Relaxed surfaces of Al11Ir7Os3 (Cmmm)

Miller indices refer to the conventional cell with roughly a = 62.1 Å, b = 4.3 Å, c = 4.3 Å. A slab's termination, or an adsorbate's site, needn't be the most stable one. Unless it was free, the lattice is the bulk crystal's, which may come from another functional.

A (100) slab (22 Al, 14 Ir and 6 Os atoms), relaxed in r2SCAN:
42
Lattice="4.2628 0 0 0 4.2615 0 0 0 43.9072" pbc="T T F"
Al 0 0 7.263
Al 2.131 2.131 7.263
Os 2.131 0 8.512
Os 0 2.131 8.507
Al 0 0 10.018
Al 2.131 2.131 10.018
Ir 2.131 0 11.54
Ir 0 2.131 11.538
Al 0 0 13.045
Al 2.131 2.131 13.045
Ir 2.131 0 14.522
Os 0 2.131 14.522
Al 0 0 15.952
Al 2.131 2.131 15.952
Ir 2.131 0 17.501
Ir 0 2.131 17.504
Al 0 0 18.956
Al 2.131 2.131 18.956
Ir 2.131 0 20.469
Ir 0 2.131 20.471
Al 0 0 21.954
Al 2.131 2.131 21.954
Ir 2.131 0 23.438
Ir 0 2.131 23.437
Al 0 0 24.951
Al 2.131 2.131 24.951
Ir 2.131 0 26.406
Ir 0 2.131 26.403
Al 0 0 27.955
Al 2.131 2.131 27.955
Ir 2.131 0 29.385
Os 0 2.131 29.386
Al 0 0 30.862
Al 2.131 2.131 30.862
Ir 2.131 0 32.367
Ir 0 2.131 32.369
Al 0 0 33.889
Al 2.131 2.131 33.889
Os 2.131 0 35.395
Os 0 2.131 35.4
Al 0 0 36.644
Al 2.131 2.131 36.644

A (100) slab with CO added as an adsorbate (44 Al, 1 C, 28 Ir, 1 O and 12 Os atoms), relaxed in r2SCAN with the first 44 atoms held:
86
Lattice="4.2628 4.2615 0 -4.2628 4.2615 0 0 0 43.9072" pbc="T T F"
Al 0 0 6.013
Al -2.131 2.131 6.013
Al 2.131 2.131 6.013
Al 0 4.262 6.013
Os 0 2.131 7.257
Os -2.131 4.262 7.262
Os 2.131 4.262 7.262
Os 0 6.392 7.257
Al 0 0 8.768
Al -2.131 2.131 8.768
Al 2.131 2.131 8.768
Al 0 4.262 8.768
Ir 0 2.131 10.288
Ir -2.131 4.262 10.29
Ir 2.131 4.262 10.29
Ir 0 6.392 10.288
Al 0 0 11.795
Al -2.131 2.131 11.795
Al 2.131 2.131 11.795
Al 0 4.262 11.795
Os 0 2.131 13.272
Ir -2.131 4.262 13.272
Ir 2.131 4.262 13.272
Os 0 6.392 13.272
Al 0 0 14.702
Al -2.131 2.131 14.702
Al 2.131 2.131 14.702
Al 0 4.262 14.702
Ir 0 2.131 16.254
Ir -2.131 4.262 16.251
Ir 2.131 4.262 16.251
Ir 0 6.392 16.254
Al 0 0 17.706
Al -2.131 2.131 17.706
Al 2.131 2.131 17.706
Al 0 4.262 17.706
Ir 0 2.131 19.221
Ir -2.131 4.262 19.219
Ir 2.131 4.262 19.219
Ir 0 6.392 19.221
Al 0 0 20.704
Al -2.131 2.131 20.704
Al 2.131 2.131 20.704
Al 0 4.262 20.704
Ir 0 2.131 22.188
Ir -2.131 4.262 22.19
Ir 2.131 4.262 22.19
Ir 0 6.392 22.188
Al 0 0 23.708
Al -2.131 2.131 23.708
Al 2.131 2.131 23.708
Al 0 4.262 23.708
Ir 0 2.131 25.157
Ir -2.131 4.262 25.161
Ir 2.132 4.261 25.161
Ir 0 6.392 25.157
Al 0 0 26.72
Al -2.131 2.131 26.72
Al 2.132 2.131 26.721
Al 0 4.262 26.72
Os 0 2.131 28.138
Ir -2.131 4.261 28.14
Ir 2.132 4.262 28.14
Os 0.001 6.392 28.138
Al 0 0 29.619
Al -2.131 2.131 29.621
Al 2.132 2.131 29.62
Al 0 4.262 29.619
Ir 0.001 2.131 31.12
Ir -2.131 4.262 31.117
Ir 2.132 4.261 31.117
Ir 0 6.392 31.12
Al 0 0 32.634
Al -2.131 2.131 32.642
Al 2.132 2.131 32.642
Al 0 4.262 32.634
Os -0.014 2.131 34.144
Os -2.131 4.247 34.14
Os 2.132 4.277 34.139
Os 0.015 6.392 34.145
Al 0 0 35.388
Al 2.132 2.131 35.366
Al 0.001 4.261 35.388
Al -2.131 2.131 35.495
C 2.138 6.381 37.504
O 2.143 6.37 38.648

A (100) slab with CO added as an adsorbate (44 Al, 1 C, 28 Ir, 1 O and 12 Os atoms), relaxed in r2SCAN with the first 44 atoms held:
86
Lattice="4.2628 4.2615 0 -4.2628 4.2615 0 0 0 43.9072" pbc="T T F"
Al 0 0 6.013
Al -2.131 2.131 6.013
Al 2.131 2.131 6.013
Al 0 4.262 6.013
Os 0 2.131 7.257
Os -2.131 4.262 7.262
Os 2.131 4.262 7.262
Os 0 6.392 7.257
Al 0 0 8.768
Al -2.131 2.131 8.768
Al 2.131 2.131 8.768
Al 0 4.262 8.768
Ir 0 2.131 10.288
Ir -2.131 4.262 10.29
Ir 2.131 4.262 10.29
Ir 0 6.392 10.288
Al 0 0 11.795
Al -2.131 2.131 11.795
Al 2.131 2.131 11.795
Al 0 4.262 11.795
Os 0 2.131 13.272
Ir -2.131 4.262 13.272
Ir 2.131 4.262 13.272
Os 0 6.392 13.272
Al 0 0 14.702
Al -2.131 2.131 14.702
Al 2.131 2.131 14.702
Al 0 4.262 14.702
Ir 0 2.131 16.254
Ir -2.131 4.262 16.251
Ir 2.131 4.262 16.251
Ir 0 6.392 16.254
Al 0 0 17.706
Al -2.131 2.131 17.706
Al 2.131 2.131 17.706
Al 0 4.262 17.706
Ir 0 2.131 19.221
Ir -2.131 4.262 19.219
Ir 2.131 4.262 19.219
Ir 0 6.392 19.221
Al 0 0 20.704
Al -2.131 2.131 20.704
Al 2.131 2.131 20.704
Al 0 4.262 20.704
Ir -0.002 2.132 22.188
Ir -2.133 4.262 22.187
Ir 2.13 4.262 22.191
Ir -0.002 6.393 22.187
Al -0.002 0.002 23.708
Al 2.128 2.131 23.708
Al -0.004 4.264 23.708
Al 2.128 6.395 23.708
Ir -0.005 2.133 25.157
Ir -2.136 4.264 25.154
Ir 2.127 4.264 25.163
Ir -0.005 6.395 25.153
Al 2.124 2.135 26.719
Al -0.005 4.265 26.719
Al 4.254 4.266 26.72
Al 2.126 6.394 26.72
Os -0.006 2.136 28.145
Ir -2.139 4.266 28.121
Os -0.008 6.396 28.131
Ir 2.122 4.264 28.151
Al 0.002 0.003 29.626
Al -2.142 2.147 29.626
Al -0.026 4.275 29.632
Al -2.132 6.38 29.632
Ir -0.01 2.136 31.13
Ir -2.145 4.263 31.094
Ir 2.119 4.265 31.13
Ir -0.001 6.407 31.11
Al 2.123 2.146 32.655
Al -0.003 4.271 32.655
Al 4.193 4.308 32.682
Al 2.161 6.341 32.683
Os -2.171 4.241 34.006
Os 0.007 6.418 34.071
Os 0.038 2.188 34.204
Os 2.079 4.228 34.317
Al -2.139 2.176 35.554
Al -4.237 4.273 35.554
Al -0.156 4.366 35.562
Al -2.046 6.256 35.562
C -2.397 4.016 36.264
O -1.438 4.974 36.854

A (100) slab with CO added as an adsorbate (44 Al, 1 C, 28 Ir, 1 O and 12 Os atoms), relaxed in r2SCAN with the first 44 atoms held:
86
Lattice="4.2628 4.2615 0 -4.2628 4.2615 0 0 0 43.9072" pbc="T T F"
Al 0 0 6.013
Al -2.131 2.131 6.013
Al 2.131 2.131 6.013
Al 0 4.262 6.013
Os 0 2.131 7.257
Os -2.131 4.262 7.262
Os 2.131 4.262 7.262
Os 0 6.392 7.257
Al 0 0 8.768
Al -2.131 2.131 8.768
Al 2.131 2.131 8.768
Al 0 4.262 8.768
Ir 0 2.131 10.288
Ir -2.131 4.262 10.29
Ir 2.131 4.262 10.29
Ir 0 6.392 10.288
Al 0 0 11.795
Al -2.131 2.131 11.795
Al 2.131 2.131 11.795
Al 0 4.262 11.795
Os 0 2.131 13.272
Ir -2.131 4.262 13.272
Ir 2.131 4.262 13.272
Os 0 6.392 13.272
Al 0 0 14.702
Al -2.131 2.131 14.702
Al 2.131 2.131 14.702
Al 0 4.262 14.702
Ir 0 2.131 16.254
Ir -2.131 4.262 16.251
Ir 2.131 4.262 16.251
Ir 0 6.392 16.254
Al 0 0 17.706
Al -2.131 2.131 17.706
Al 2.131 2.131 17.706
Al 0 4.262 17.706
Ir 0 2.131 19.221
Ir -2.131 4.262 19.219
Ir 2.131 4.262 19.219
Ir 0 6.392 19.221
Al 0 0 20.704
Al -2.131 2.131 20.704
Al 2.131 2.131 20.704
Al 0 4.262 20.704
Ir 0 2.131 22.187
Ir -2.131 4.262 22.187
Ir 2.131 4.262 22.189
Ir 0 6.393 22.187
Al 0.001 0.001 23.708
Al -2.131 2.133 23.708
Al 2.131 2.131 23.708
Al -0.001 4.263 23.708
Ir 0 2.133 25.156
Ir -2.131 4.263 25.158
Ir 2.131 4.263 25.159
Ir 0 6.394 25.156
Al 0.001 0.002 26.721
Al -2.131 2.134 26.722
Al 2.131 2.133 26.722
Al -0.001 4.264 26.721
Os 0.001 2.133 28.139
Ir -2.131 4.265 28.138
Ir 2.131 4.265 28.142
Os -0.001 6.395 28.139
Al -2.131 2.14 29.625
Al 2.131 2.131 29.629
Al -4.258 4.264 29.622
Al -0.005 4.264 29.622
Ir -0.003 2.134 31.124
Ir -2.131 4.267 31.128
Ir 2.131 4.267 31.123
Ir 0.003 6.396 31.124
Al 0.012 4.259 32.631
Al 4.251 4.259 32.631
Al -2.131 2.141 32.673
Al 2.131 2.141 32.658
Os 0.002 2.125 34.153
Os -2.131 4.287 34.162
Os 2.131 4.271 34.159
Os -0.002 6.386 34.153
Al 0.066 4.237 35.403
Al 4.197 4.237 35.403
Al 2.131 2.137 35.549
Al -2.131 2.157 35.577
C -2.131 4.07 36.204
O -2.131 5.126 36.999
